Relaxed surfaces of Ag2BeSiO4 (Pca21)

Miller indices refer to the conventional cell with roughly a = 10.2 Å, b = 5.0 Å, c = 14.4 Å. A slab's termination, or an adsorbate's site, needn't be the most stable one. Unless it was free, the lattice is the bulk crystal's, which may come from another functional.

A (100) slab with H added as an adsorbate (32 Ag, 16 Be, 1 H, 64 O and 16 Si atoms), relaxed in HSE06+D4 with the first 64 atoms held:
129
Lattice="9.8231 0 0 0 14.4079 0 0 0 26.458" pbc="T T F"
Ag 2.404 11.363 5.852
Ag 7.315 11.363 5.852
O 4.659 11.21 6.141
O 9.571 11.21 6.141
O 1.327 13.289 6.486
O 6.239 13.289 6.486
Ag 3.99 9.402 7.078
Ag 8.902 9.402 7.078
Si 0.091 12.467 7.152
Si 5.003 12.467 7.152
Be 2.382 14.155 7.223
Be 7.294 14.155 7.223
O 3.756 13.478 7.418
O 8.668 13.478 7.418
O 2.033 1.036 7.97
O 6.945 1.036 7.97
O 3.018 7.942 8.415
O 7.93 7.942 8.415
O 0.572 11.906 8.614
O 5.483 11.906 8.614
Si 2.323 1.867 9.311
Si 7.234 1.867 9.311
Ag 0.105 7.23 9.333
Ag 5.017 7.23 9.333
O 1.468 3.28 9.424
O 6.379 3.28 9.424
Ag 2.418 5.647 9.372
Ag 7.33 5.647 9.372
Ag 4.858 14.404 9.378
Ag 9.77 14.404 9.378
O 3.898 2.265 9.482
O 8.81 2.265 9.482
O 1.046 9.385 9.542
O 5.958 9.385 9.542
O 3.513 10.382 9.516
O 8.424 10.382 9.516
Si 2.626 9.024 9.606
Si 7.538 9.024 9.606
Ag 2.52 12.554 9.588
Ag 7.432 12.554 9.588
Be 4.869 3.422 9.693
Be 9.781 3.422 9.693
Be 0.165 10.759 9.671
Be 5.076 10.759 9.671
O 4.342 4.726 10.39
O 9.253 4.726 10.39
O 1.872 0.913 10.588
O 6.784 0.913 10.588
O 3.005 8.325 11.04
O 7.917 8.325 11.04
O 0.464 11.369 11.211
O 5.375 11.369 11.211
O 1.204 6.395 11.397
O 6.116 6.395 11.397
O 3.663 13.424 11.442
O 8.575 13.424 11.442
Si 4.884 5.4 11.807
Si 9.795 5.4 11.807
Be 2.446 0.047 11.863
Be 7.358 0.047 11.863
Ag 2.558 3.497 11.881
Ag 7.47 3.497 11.881
Ag 0.111 1.703 11.959
Ag 5.023 1.703 11.959
Ag 5.048 8.902 11.949
Ag 0.133 8.9 11.952
Ag 2.581 10.705 11.998
Ag 7.479 10.7 12.031
Be 2.445 7.239 12.077
Be 7.36 7.241 12.079
Si 4.898 12.618 12.135
Si 9.793 12.606 12.134
O 3.661 6.215 12.501
O 8.577 6.216 12.504
O 1.191 13.613 12.535
O 6.117 13.622 12.518
O 0.485 4.162 12.722
O 5.355 4.152 12.727
O 7.942 1.072 12.949
O 3.005 1.082 12.981
O 1.856 8.062 13.355
O 6.783 8.067 13.359
O 9.262 11.916 13.546
O 4.396 11.977 13.578
Be 0.153 3.602 14.239
Be 5.068 3.585 14.241
Be 4.869 10.628 14.208
Be 9.75 10.592 14.216
Si 2.599 1.894 14.323
Si 7.549 1.856 14.316
O 8.415 3.221 14.338
O 3.869 9.496 14.322
O 1.034 2.233 14.443
O 5.955 2.199 14.368
Ag 2.534 5.347 14.359
Ag 7.443 5.395 14.351
O 8.783 9.448 14.437
Ag 2.321 12.634 14.396
O 3.529 3.185 14.472
Ag 4.845 7.235 14.512
O 1.424 10.431 14.475
O 6.351 10.423 14.515
Ag 7.3 12.706 14.493
Ag 0.025 0.023 14.64
Ag 9.758 7.224 14.56
Si 7.22 9.029 14.621
Si 2.323 9.056 14.578
Ag 5.083 0.001 14.689
O 5.537 4.696 15.292
O 0.53 4.771 15.272
O 2.936 0.744 15.529
O 7.872 0.898 15.624
O 6.956 8.198 15.967
O 2.114 8.281 15.957
H 2.816 1.049 16.432
O 3.831 6.317 16.438
O 8.695 6.282 16.609
Si 5.008 5.244 16.741
Be 7.305 6.929 16.723
Be 2.466 6.989 16.673
Ag 5.889 2.355 16.808
Si 0.168 5.322 16.765
Ag 8.918 2.318 16.863
O 6.255 6.03 17.449
O 1.422 6.123 17.377
O 4.561 3.956 17.64
O 9.757 4.032 17.782
Ag 2.394 3.952 17.857
Ag 7.531 4.392 18.245

A (012) slab (48 Ag, 24 Be, 96 O and 24 Si atoms), relaxed in r2SCAN with the first 72 atoms held:
192
Lattice="10.0413 0 0 0 17.4379 0 0 0 26.5452" pbc="T T F"
Ag 7.599 7.244 11.229
Ag 7.463 15.963 11.229
Ag 0.073 2.834 11.261
Ag 5.094 2.836 11.258
Ag 2.578 7.184 11.317
Ag 4.947 11.553 11.261
Ag 9.968 11.555 11.258
Ag 2.443 15.903 11.317
O 4.941 5.273 11.661
O 0.08 13.992 11.661
O 8.074 1.388 11.794
O 1.945 1.461 11.79
O 6.988 10.107 11.794
O 3.075 10.18 11.79
O 9.963 6.322 11.922
O 5.099 15.041 11.922
Ag 9.985 0.087 12.255
Ag 2.61 4.402 12.338
Ag 7.631 4.412 12.324
Ag 5.077 8.806 12.255
Ag 2.411 13.121 12.338
Ag 7.431 13.131 12.324
Ag 0.056 8.709 12.396
Ag 4.965 17.428 12.396
Si 5.117 5.904 13.154
Si 9.945 14.623 13.154
Si 2.576 1.529 13.296
O 3.871 2.527 13.254
O 6.605 6.581 13.276
Si 2.445 10.248 13.296
O 1.15 11.246 13.254
O 8.456 15.3 13.276
Si 7.597 1.487 13.358
O 9.962 4.099 13.382
Si 0.096 5.72 13.425
O 3.97 7.057 13.376
Si 7.465 10.206 13.358
O 5.1 12.818 13.382
Si 4.925 14.438 13.425
O 1.051 15.776 13.376
O 6.523 2.705 13.538
O 8.539 11.424 13.538
O 3.053 0.037 13.776
O 6.966 0.06 13.845
O 1.967 8.756 13.776
O 8.096 8.779 13.845
O 1.585 6.081 14.01
O 3.436 14.799 14.01
Be 5.074 3.099 14.217
Be 9.988 11.818 14.217
O 8.891 1.813 14.302
O 4.942 4.726 14.263
Be 2.618 7.332 14.271
Be 7.639 7.282 14.345
O 6.171 10.532 14.302
O 0.079 13.445 14.263
Be 7.423 16.001 14.345
Be 2.403 16.051 14.271
O 1.502 2.142 14.364
O 8.991 6.348 14.417
O 3.519 10.861 14.364
O 6.071 15.067 14.417
Be 0.053 2.918 14.483
Be 4.967 11.637 14.483
Ag 0.073 0.067 15.319
Ag 5.094 0.069 15.316
Ag 7.599 4.477 15.287
Ag 4.947 8.786 15.319
Ag 9.968 8.788 15.316
Ag 7.463 13.196 15.287
Ag 2.578 4.417 15.375
Ag 2.443 13.136 15.375
Ag 3.556 6.442 7.323
Ag 1.465 15.161 7.323
Ag 6.635 6.289 7.412
Ag 8.427 15.008 7.412
Ag 2.827 0.184 7.529
Ag 0.04 5.185 7.494
O 5.167 7.864 7.47
Ag 2.194 8.903 7.529
Ag 4.981 13.904 7.494
O 9.895 16.583 7.47
Ag 7.234 0.137 7.563
Ag 7.828 8.856 7.563
O 7.975 4.625 7.705
O 2.154 4.842 7.684
O 7.087 13.344 7.705
O 2.866 13.561 7.684
O 5.035 0.485 7.878
O 10.027 9.204 7.878
Ag 0.237 2.696 8.444
Ag 5.069 2.748 8.432
Ag 4.783 11.415 8.444
Ag 9.993 11.467 8.432
Si 5.065 8.493 9.008
Si 9.997 17.212 9.008
O 1.279 0.737 9.085
O 3.742 9.456 9.085
O 8.702 0.755 9.201
Si 2.694 4.418 9.193
O 4.281 4.847 9.181
O 6.36 9.474 9.201
Si 2.326 13.137 9.193
O 0.739 13.566 9.181
Si 7.772 4.348 9.323
O 10.011 6.931 9.314
Si 7.29 13.067 9.323
O 5.051 15.65 9.314
Si 0.026 8.536 9.405
Si 4.994 17.255 9.405
O 2.662 2.823 9.498
O 2.358 11.542 9.498
O 7.158 2.872 9.675
O 7.904 11.591 9.675
O 6.787 5.502 9.885
O 8.275 14.221 9.885
O 9.229 4.497 10.071
O 4.917 7.345 10.125
O 5.832 13.216 10.071
O 0.104 16.064 10.125
O 3.646 0.326 10.173
Be 2.424 1.37 10.183
Be 7.561 1.375 10.233
Be 5.22 5.747 10.177
O 1.375 9.045 10.173
Be 2.597 10.088 10.183
Be 7.501 10.094 10.233
Be 9.842 14.466 10.177
O 6.269 0.398 10.252
O 1.778 5.196 10.313
O 8.793 9.117 10.252
O 3.243 13.915 10.313
Be 0.207 5.776 10.395
Be 4.814 14.495 10.395
O 4.948 2.516 15.745
O 0.072 11.235 15.745
O 2.997 7.447 15.851
O 7.054 7.428 15.861
O 8.008 16.147 15.861
O 2.023 16.166 15.851
O 9.869 3.496 16.015
O 5.193 12.215 16.015
Ag 7.578 1.541 16.242
Ag 7.484 10.26 16.242
Ag 4.983 6.076 16.362
Ag 0.038 14.795 16.362
Ag 0.004 5.913 16.537
Ag 5.017 14.632 16.537
Ag 2.528 1.631 16.58
Ag 2.493 10.35 16.58
Si 5.111 3.136 17.259
O 6.543 3.926 17.342
O 0.962 8.35 17.329
Si 9.951 11.855 17.259
O 8.519 12.645 17.342
O 4.058 17.069 17.329
Si 2.369 7.487 17.379
Si 2.651 16.206 17.379
O 3.933 4.227 17.521
Si 7.361 7.4 17.48
O 1.088 12.946 17.521
Si 7.701 16.119 17.48
O 9.846 1.326 17.578
Si 0.027 2.945 17.553
O 5.216 10.045 17.578
Si 4.993 11.664 17.553
O 1.98 5.973 17.834
O 3.04 14.692 17.834
O 8.088 6.02 17.897
O 8.381 8.634 17.887
O 6.974 14.739 17.897
O 6.681 17.353 17.887
Be 5.212 0.423 17.962
O 1.528 3.318 18.031
Be 2.478 4.525 17.966
Be 7.796 4.544 18.027
Be 9.85 9.142 17.962
O 3.492 12.037 18.031
Be 2.542 13.244 17.966
Be 7.266 13.263 18.027
O 5.95 7.597 18.228
Be 4.839 8.641 18.156
O 9.112 16.316 18.228
Be 0.182 17.36 18.156
O 5.106 1.912 18.321
O 3.381 8.278 18.324
O 9.956 10.631 18.321
O 1.639 16.997 18.324
O 8.888 3.564 18.507
O 6.173 12.283 18.507
Ag 7.551 1.792 19.018
Ag 7.511 10.511 19.018

A (101) slab (32 Ag, 16 Be, 64 O and 16 Si atoms), relaxed in r2SCAN with the first 62 atoms held:
128
Lattice="4.9116 0 0 0 17.5617 0 0 0 30.8849" pbc="T T F"
Be 2.501 10.352 12.206
Be 4.751 14.713 12.293
O 1.199 0.586 12.362
Be 2.411 1.694 12.382
Be 4.751 5.993 12.38
O 1.243 9.307 12.377
O 2.011 11.912 12.378
O 1.414 5.625 12.474
O 1.414 14.497 12.605
O 4.277 16.234 12.699
O 1.826 3.068 13.073
O 3.872 4.793 13.055
O 4.412 7.402 13.164
Si 2.292 13.279 13.24
O 3.872 13.664 13.184
Si 4.874 0.069 13.304
O 3.668 1.172 13.304
O 3.713 9.988 13.253
Si 2.292 4.607 13.398
Si 0.038 8.925 13.411
Ag 2.465 16.107 14.324
Ag 4.826 3.033 14.446
Ag 4.826 11.75 14.354
Ag 2.447 7.44 14.488
O 1.826 13.05 14.797
O 0.5 17.336 14.818
O 0.634 9.008 14.931
O 2.011 4.943 14.978
Ag 2.457 1.556 15.318
Ag 0.053 14.712 15.336
Ag 4.859 6.008 15.447
Ag 2.457 10.421 15.438
Be 2.411 13.223 16.325
Be 0.161 0.022 16.412
O 3.713 3.457 16.481
Be 2.501 4.565 16.501
Be 0.161 8.863 16.499
O 3.668 12.178 16.496
O 2.9 14.783 16.497
O 3.497 8.496 16.593
O 3.497 17.368 16.724
O 0.634 1.543 16.818
O 3.086 5.938 17.192
O 1.039 7.664 17.174
O 0.5 10.273 17.283
O 1.039 16.535 17.303
Si 0.038 2.94 17.423
O 1.243 4.043 17.423
O 1.199 12.859 17.372
Si 2.62 16.149 17.359
Si 2.62 7.478 17.517
Si 4.874 11.796 17.53
Ag 2.447 1.416 18.443
Ag 0.086 14.621 18.473
Ag 0.086 5.904 18.565
Ag 2.465 10.311 18.607
O 4.412 2.645 18.937
O 3.086 15.92 18.916
O 2.9 7.814 19.097
O 4.277 11.879 19.05
Ag 2.454 4.427 19.437
Ag 4.859 0.02 19.455
Ag 2.491 4.633 7.603
O 3.602 6.469 8.218
O 3.649 15.28 8.334
O 3.461 2.754 8.373
O 2.936 9.007 8.394
Be 2.534 7.579 8.462
O 3.568 11.622 8.528
Be 0.146 11.932 8.564
O 0.652 13.378 8.579
Be 0.01 3.101 8.66
Be 2.59 16.296 8.656
O 0.456 4.579 8.798
O 2.968 0.209 8.985
O 0.997 2.014 9.017
O 1.17 7.102 9.056
Si 2.671 10.421 9.12
O 1.1 10.825 9.059
Si 0.01 14.747 9.148
Si 4.833 6.083 9.206
O 1.183 15.899 9.171
Si 2.567 1.731 9.286
Ag 2.51 13.299 9.97
Ag 0.122 8.955 10.134
Ag 0.041 0.085 10.239
Ag 2.37 4.572 10.494
O 3.104 10.192 10.71
O 4.446 14.462 10.713
O 4.293 6.059 10.757
O 2.892 2.116 10.862
Ag 2.532 7.636 11.332
Ag 4.817 11.894 11.309
Ag 2.405 16.163 11.261
Ag 0.021 3 11.477
Ag 0.023 9.015 19.568
Ag 2.363 13.302 19.621
Be 4.726 2.956 20.514
Be 2.538 16.19 20.473
O 2.121 0.213 20.563
O 1.28 6.369 20.598
Be 2.452 7.501 20.592
Be 4.649 11.826 20.635
O 1.292 11.376 20.706
O 1.381 2.752 20.776
O 1.308 15.187 20.763
O 4.313 4.542 20.933
O 4.318 13.317 21.142
O 1.841 8.829 21.256
O 3.733 10.702 21.444
Si 2.242 1.559 21.505
O 3.802 2.061 21.541
Si 0.052 5.908 21.569
O 3.77 7.047 21.632
Si 0.033 14.705 21.647
O 3.77 15.881 21.571
Si 2.153 10.403 21.68
Ag 2.567 4.443 22.453
Ag 4.904 17.516 22.513
Ag 4.663 8.99 22.697
O 1.626 1.33 22.998
O 0.649 5.568 23.07
O 1.624 10.465 23.234
Ag 0.26 3.146 23.306
Ag 2.031 7.478 23.312
O 0.391 14.542 23.261
Ag 2.674 14.649 23.326
Ag 0.928 12.455 23.451

A (201) slab (48 Ag, 24 Be, 96 O and 24 Si atoms), relaxed in r2SCAN with the first 92 atoms held:
192
Lattice="4.9116 0 0 0 30.5152 0 0 0 29.4143" pbc="T T F"
Ag 2.457 11.971 11.462
Ag 2.454 27.228 11.462
O 1.826 14.675 11.555
O 3.086 29.932 11.555
O 1.243 5.293 11.651
O 3.668 20.551 11.651
Ag 2.447 2.489 11.925
O 3.086 7.181 11.941
Ag 2.465 17.746 11.925
O 1.826 22.438 11.941
O 3.497 9.805 12.055
Be 0.161 10.184 12.063
O 1.414 25.062 12.055
Be 4.751 25.442 12.063
O 1.039 8.847 12.39
O 3.872 24.105 12.39
Ag 4.859 0.872 12.522
Ag 0.053 16.129 12.522
O 4.412 3.538 12.732
Si 2.62 8.576 12.669
O 0.5 18.796 12.732
Si 2.292 23.833 12.669
O 3.668 13.376 12.955
O 1.243 28.634 12.955
Be 2.411 14.429 13.072
Be 2.501 29.687 13.072
O 0.5 11.33 13.198
O 4.412 26.587 13.198
Ag 0.086 6.777 13.254
Ag 4.826 22.035 13.254
O 2.011 0.627 13.659
Ag 2.454 5.12 13.694
O 2.9 15.884 13.659
Ag 2.457 20.377 13.694
Si 4.874 12.73 13.848
Si 0.038 27.987 13.848
O 1.199 13.796 13.982
O 3.713 29.053 13.982
Be 4.751 3.347 14.333
O 2.9 8.473 14.282
Be 0.161 18.604 14.333
O 2.011 23.73 14.282
Ag 2.465 11.009 14.484
Ag 2.447 26.267 14.484
O 1.414 3.055 14.576
O 3.497 18.312 14.576
Si 2.292 1.71 14.858
O 3.872 2.096 14.909
Si 2.62 16.967 14.858
O 1.039 17.354 14.909
Ag 0.053 9.371 15.02
Ag 4.859 24.629 15.02
O 4.277 4.701 15.135
O 0.634 19.959 15.135
O 1.199 6.635 15.327
O 4.277 12.399 15.334
O 3.713 21.893 15.327
O 0.634 27.657 15.334
Ag 0.086 15.195 15.518
Ag 4.826 30.453 15.518
Be 2.411 7.697 15.646
Be 2.501 22.955 15.646
Si 4.874 5.884 16.094
Si 0.038 21.141 16.094
Ag 2.454 13.623 16.203
Ag 2.457 28.88 16.203
O 1.826 1.069 16.296
O 3.086 16.327 16.296
O 3.668 6.945 16.392
O 1.243 22.203 16.392
Ag 2.465 4.141 16.666
O 1.826 8.833 16.682
Ag 2.447 19.398 16.666
O 3.086 24.09 16.682
O 1.414 11.457 16.796
Be 4.751 11.837 16.804
O 3.497 26.715 16.796
Be 0.161 27.094 16.804
O 3.872 10.499 17.131
O 1.039 25.757 17.131
Ag 0.053 2.524 17.263
Ag 4.859 17.782 17.263
Si 2.292 10.228 17.41
Si 2.62 25.485 17.41
O 0.5 5.191 17.473
O 4.412 20.448 17.473
O 1.243 15.028 17.696
O 3.668 30.286 17.696
Be 2.411 0.824 17.813
Be 2.501 16.081 17.813
O 4.412 12.982 17.939
O 0.5 28.239 17.939
O 1.372 7.821 7.297
O 3.539 23.079 7.297
O 2.077 5.151 7.608
O 2.835 20.408 7.608
Be 4.88 8.239 7.684
Be 0.031 23.497 7.684
Ag 4.775 4.982 7.763
O 3.864 7.074 7.772
Ag 0.137 20.24 7.763
O 1.048 22.332 7.772
Si 2.294 6.732 8.027
Si 2.618 21.99 8.027
O 1.379 11.59 8.245
O 3.533 26.847 8.245
O 4.509 9.565 8.425
O 0.403 24.823 8.425
Be 2.424 12.611 8.668
Be 2.487 27.869 8.668
Ag 2.648 3.448 8.89
Ag 2.264 18.705 8.89
Si 0.127 10.987 9.039
O 2.094 14.087 9.011
Si 4.785 26.245 9.039
O 2.818 29.344 9.011
O 3.804 12.06 9.148
O 1.108 27.318 9.148
Ag 2.451 9.35 9.529
Ag 2.461 24.607 9.529
O 1.983 6.867 9.639
O 2.929 22.124 9.639
O 3.462 1.383 9.765
O 1.45 16.641 9.765
Be 0.065 1.632 9.991
Be 4.846 16.89 9.991
Si 2.32 15.253 10.077
Si 2.591 30.51 10.077
O 1.027 0.459 10.19
O 3.884 15.717 10.19
Ag 4.849 7.669 10.338
Ag 0.063 22.927 10.338
O 0.596 3.038 10.378
O 4.316 18.296 10.378
O 3.693 4.982 10.588
O 0.638 10.721 10.596
Ag 4.889 13.482 10.58
O 1.219 20.24 10.588
O 4.273 25.979 10.596
Ag 0.023 28.74 10.58
Be 2.502 6.047 10.902
Be 2.409 21.305 10.902
Si 0.019 4.26 11.328
Si 4.893 19.518 11.328
Ag 4.763 8.375 17.909
Ag 0.148 23.632 17.909
O 2.82 2.314 18.435
Ag 2.481 6.698 18.425
O 2.091 17.572 18.435
Ag 2.43 21.955 18.425
Si 0.082 14.363 18.636
Si 4.829 29.62 18.636
O 1.188 0.153 18.799
O 3.723 15.41 18.799
Be 0.181 5.125 19.05
Be 4.731 20.383 19.05
O 2.067 10.107 19.055
O 2.845 25.365 19.055
Ag 2.479 12.766 19.224
Ag 2.433 28.024 19.224
O 3.55 4.761 19.275
O 1.362 20.018 19.275
Si 2.658 3.455 19.627
O 0.465 6.663 19.594
Ag 4.834 11.048 19.552
Si 2.253 18.712 19.627
O 4.446 21.921 19.594
Ag 0.078 26.306 19.552
O 1.113 3.963 19.783
O 3.799 19.221 19.783
Ag 0.341 1.81 20.096
O 0.762 13.957 20.074
Ag 4.57 17.068 20.096
O 4.15 29.215 20.074
Be 2.529 9.143 20.205
Be 2.383 24.4 20.205
O 4.014 8.828 20.372
O 0.898 24.085 20.372
Ag 2.983 0.485 20.763
Si 0.179 7.678 20.842
Ag 1.928 15.743 20.763
Si 4.732 22.936 20.842
O 3.217 2.773 21.029
O 1.694 18.03 21.029
O 1.545 8.499 21.172
O 3.366 23.757 21.172
Ag 4.256 4.648 21.789
Ag 0.655 19.906 21.789
O 4.713 6.783 22.166
O 0.199 22.04 22.166
Ag 2.442 6.692 22.316
Ag 2.469 21.95 22.316

A (100) slab (32 Ag, 16 Be, 64 O and 16 Si atoms), relaxed in r2SCAN with the first 84 atoms held:
128
Lattice="4.9116 0 0 0 14.4079 0 0 0 36.4993" pbc="T T F"
O 1.826 0.766 11.769
O 4.277 4.578 11.869
O 0.5 11.474 12.221
O 2.9 8.42 12.303
O 1.199 6.341 12.686
O 3.668 13.487 12.664
Be 2.411 0.035 13.121
Ag 2.465 3.545 13.129
Ag 0.053 1.822 13.161
Si 4.874 5.379 13.163
Be 2.411 7.239 13.337
Ag 0.053 9.026 13.297
Ag 2.465 10.749 13.329
Si 4.874 12.583 13.295
O 3.668 6.283 13.794
O 1.199 13.545 13.772
O 2.9 1.216 14.155
O 0.5 4.271 14.237
O 4.277 11.782 14.589
O 1.826 7.97 14.689
Si 2.62 1.844 15.643
Be 0.161 3.563 15.686
Ag 2.457 5.447 15.666
O 3.872 9.397 15.661
O 1.414 10.411 15.66
Ag 0.086 14.361 15.683
O 1.039 2.193 15.818
O 3.497 3.207 15.819
Ag 4.826 7.157 15.795
Si 2.292 9.048 15.835
Be 4.751 10.767 15.793
Ag 2.454 12.651 15.813
O 3.086 0.766 16.79
O 0.634 4.578 16.889
O 4.412 11.474 17.241
O 2.011 8.42 17.324
O 3.713 6.341 17.706
O 1.243 13.487 17.685
Be 2.501 0.035 18.142
Ag 2.447 3.545 18.15
Ag 4.859 1.822 18.182
Si 0.038 5.379 18.184
Ag 4.859 9.026 18.317
Ag 2.447 10.749 18.349
Si 0.038 12.583 18.315
Be 2.501 7.239 18.357
O 1.243 6.283 18.814
O 3.713 13.545 18.793
O 2.011 1.216 19.175
O 4.412 4.271 19.258
O 0.634 11.782 19.61
O 3.086 7.97 19.709
Si 2.292 1.844 20.664
Be 4.751 3.563 20.707
Ag 2.454 5.447 20.687
O 1.039 9.397 20.681
O 3.497 10.411 20.68
Ag 4.826 14.361 20.704
O 3.872 2.193 20.839
O 1.414 3.207 20.84
Ag 0.086 7.157 20.816
Be 0.161 10.767 20.813
Ag 2.457 12.651 20.833
Si 2.62 9.048 20.856
O 1.826 0.766 21.811
O 4.277 4.578 21.91
O 2.9 8.42 22.345
O 0.5 11.474 22.262
O 1.199 6.341 22.727
O 3.668 13.487 22.705
Be 2.411 0.035 23.163
Ag 0.053 1.822 23.203
Ag 2.465 3.545 23.171
Si 4.874 5.379 23.205
Ag 0.053 9.026 23.338
Si 4.874 12.583 23.336
Be 2.411 7.239 23.378
Ag 2.465 10.749 23.37
O 3.668 6.283 23.835
O 1.199 13.545 23.813
O 2.9 1.216 24.196
O 0.5 4.271 24.279
O 4.277 11.782 24.631
O 1.826 7.97 24.73
Ag 2.36 11.401 6.996
O 4.599 11.252 7.239
O 1.276 13.353 7.598
Ag 3.992 9.442 8.282
Si 0.048 12.506 8.251
Be 2.332 14.189 8.378
O 3.706 13.502 8.556
O 1.998 1.056 9.171
O 3.088 7.904 9.702
O 0.563 11.903 9.677
Si 2.275 1.804 10.562
Ag 2.515 5.729 10.619
O 1.044 9.403 10.638
Ag 4.811 14.323 10.558
O 3.511 10.392 10.663
O 3.848 2.217 10.764
O 1.425 3.224 10.76
Ag 0.108 7.284 10.797
Si 2.615 9.051 10.808
Be 0.164 10.789 10.763
Ag 2.504 12.569 10.769
Be 4.825 3.357 11.02
Be 4.825 10.561 25.479
Ag 0.108 0.08 25.702
Si 2.615 1.847 25.692
Be 0.164 3.586 25.736
Ag 2.504 5.365 25.73
O 3.848 9.421 25.735
O 1.425 10.428 25.739
O 3.511 3.188 25.836
O 1.044 2.199 25.861
Ag 4.811 7.119 25.942
Si 2.275 9.008 25.938
Ag 2.515 12.933 25.88
O 3.088 0.7 26.797
O 0.563 4.699 26.822
O 1.998 8.26 27.328
O 3.706 6.298 27.944
Be 2.332 6.985 28.121
Ag 3.992 2.238 28.217
Si 0.048 5.303 28.249
O 1.276 6.149 28.901
O 4.599 4.048 29.26
Ag 2.36 4.197 29.503

A (012) slab (48 Ag, 24 Be, 96 O and 24 Si atoms), relaxed in r2SCAN with the first 64 atoms held:
192
Lattice="10.0413 0 0 0 17.4379 0 0 0 25.7701" pbc="T T F"
Ag 0.073 0.067 11.29
Ag 5.094 0.069 11.287
Ag 2.578 4.417 11.346
Ag 7.599 4.477 11.258
Ag 4.947 8.786 11.29
Ag 9.968 8.788 11.287
Ag 2.443 13.136 11.346
Ag 7.463 13.196 11.258
O 4.941 2.506 11.69
O 0.08 11.225 11.69
O 6.988 7.34 11.823
O 3.075 7.413 11.819
O 1.945 16.132 11.819
O 8.074 16.059 11.823
O 9.963 3.555 11.952
O 5.099 12.274 11.952
Ag 5.077 6.039 12.284
Ag 9.985 14.758 12.284
Ag 2.61 1.635 12.368
Ag 7.631 1.645 12.353
Ag 0.056 5.943 12.425
Ag 2.411 10.354 12.368
Ag 7.431 10.364 12.353
Ag 4.965 14.662 12.425
Si 5.117 3.138 13.183
Si 9.945 11.857 13.183
O 6.605 3.814 13.305
Si 2.445 7.482 13.325
O 1.15 8.479 13.283
O 8.456 12.533 13.305
Si 2.576 16.201 13.325
O 3.871 17.198 13.283
O 9.962 1.332 13.411
O 3.97 4.291 13.405
Si 7.465 7.439 13.388
O 5.1 10.051 13.411
O 1.051 13.01 13.405
Si 7.597 16.158 13.388
Si 0.096 2.953 13.454
Si 4.925 11.672 13.454
O 8.539 8.658 13.567
O 6.523 17.377 13.567
O 1.967 5.99 13.805
O 3.053 14.709 13.805
O 8.096 6.012 13.874
O 6.966 14.731 13.874
O 1.585 3.314 14.039
O 3.436 12.033 14.039
Be 5.074 0.332 14.247
Be 9.988 9.051 14.247
O 4.942 1.959 14.292
Be 2.618 4.565 14.301
O 6.171 7.765 14.331
O 0.079 10.678 14.292
Be 2.403 13.284 14.301
O 8.891 16.484 14.331
O 8.991 3.581 14.446
Be 7.639 4.515 14.374
O 3.519 8.094 14.394
O 6.071 12.3 14.446
Be 7.423 13.234 14.374
O 1.502 16.813 14.394
Be 0.053 0.151 14.512
Be 4.967 8.87 14.512
Ag 6.356 3.321 7.389
Ag 3.367 3.738 7.398
Ag 8.706 12.039 7.389
Ag 1.654 12.457 7.398
Ag 9.918 2.882 7.502
O 5.066 5.106 7.492
Ag 7.197 8.042 7.451
Ag 5.144 11.601 7.502
O 9.996 13.825 7.492
Ag 7.865 16.761 7.451
Ag 8.143 5.337 7.577
Ag 2.375 6.377 7.575
Ag 6.919 14.056 7.577
Ag 2.646 15.096 7.575
O 7.812 1.648 7.682
O 2.045 1.992 7.737
O 7.25 10.367 7.682
O 2.976 10.711 7.737
O 0.072 6.475 7.896
O 4.948 15.193 7.896
Ag 0.426 0.178 8.246
Ag 4.595 8.897 8.246
Ag 5.049 0.013 8.418
Ag 10.013 8.732 8.418
Si 5.176 5.76 9.022
Si 9.886 14.479 9.022
Si 2.688 1.663 9.233
O 4.261 2.149 9.167
O 6.651 6.494 9.163
O 4.02 6.919 9.182
Si 2.333 10.382 9.233
O 0.76 10.868 9.167
O 8.411 15.213 9.163
O 1.001 15.638 9.182
Si 7.757 1.579 9.358
O 9.975 4.239 9.373
Si 0.161 5.847 9.438
Si 7.305 10.297 9.358
O 5.086 12.957 9.373
Si 4.859 14.566 9.438
O 2.732 0.066 9.556
O 2.289 8.785 9.556
O 7.17 0.112 9.78
O 6.788 2.772 9.846
O 7.891 8.831 9.78
O 8.274 11.491 9.846
O 9.264 1.761 9.966
O 1.622 6.187 10.042
O 5.798 10.48 9.966
O 3.399 14.906 10.042
O 4.937 4.623 10.137
O 0.083 13.342 10.137
Be 5.208 3.018 10.213
Be 2.702 7.359 10.233
Be 9.854 11.737 10.213
Be 2.318 16.078 10.233
O 1.767 2.445 10.337
Be 7.604 7.294 10.325
O 3.254 11.164 10.337
Be 7.458 16.013 10.325
Be 0.207 3.023 10.439
O 9.035 6.526 10.361
Be 4.814 11.742 10.439
O 6.027 15.245 10.361
Ag 2.536 1.492 15.316
Ag 7.568 1.758 15.316
Ag 4.942 5.988 15.323
Ag 10.016 6.145 15.28
Ag 2.485 10.211 15.316
Ag 7.494 10.477 15.316
Ag 0.079 14.707 15.323
Ag 5.046 14.864 15.28
O 0.145 8.479 15.721
O 4.876 17.198 15.721
O 6.914 4.564 15.803
O 8.148 13.283 15.803
O 2.994 4.657 15.855
O 2.027 13.376 15.855
O 9.985 0.789 16.012
O 5.077 9.508 16.012
Ag 4.927 3.162 16.421
Ag 0.093 11.881 16.421
Ag 7.309 7.47 16.555
Ag 7.753 16.189 16.555
Ag 9.994 3.043 16.742
Ag 5.068 11.762 16.742
Ag 2.341 7.44 16.859
Ag 2.679 16.159 16.859
Si 5.174 0.193 17.286
O 0.772 5.178 17.294
Si 9.888 8.912 17.286
O 4.248 13.897 17.294
O 6.708 0.756 17.359
Si 2.334 4.623 17.363
Si 7.212 4.557 17.432
O 8.354 9.475 17.359
Si 2.686 13.342 17.363
Si 7.85 13.276 17.432
O 5.087 7.307 17.527
O 9.975 16.026 17.527
Si 0.151 0.207 17.561
Si 4.87 8.926 17.561
O 4.166 1.404 17.69
O 0.855 10.123 17.69
O 7.828 3.12 17.835
O 8.275 5.737 17.771
O 7.234 11.839 17.835
O 6.786 14.456 17.771
O 2.167 3.095 17.851
Be 9.738 6.149 17.927
O 2.853 11.814 17.851
Be 5.324 14.868 17.927
O 1.7 0.497 17.972
Be 2.682 1.669 18.011
O 3.32 9.216 17.972
Be 2.339 10.388 18.011
Be 7.824 1.606 18.073
O 5.765 4.806 18.112
Be 4.717 5.919 18.128
Be 7.238 10.325 18.073
O 9.297 13.525 18.112
Be 0.304 14.638 18.128
O 0.101 7.595 18.171
O 4.92 16.314 18.171
O 3.216 5.603 18.278
O 1.804 14.322 18.278
O 9.117 0.937 18.485
O 5.945 9.656 18.485
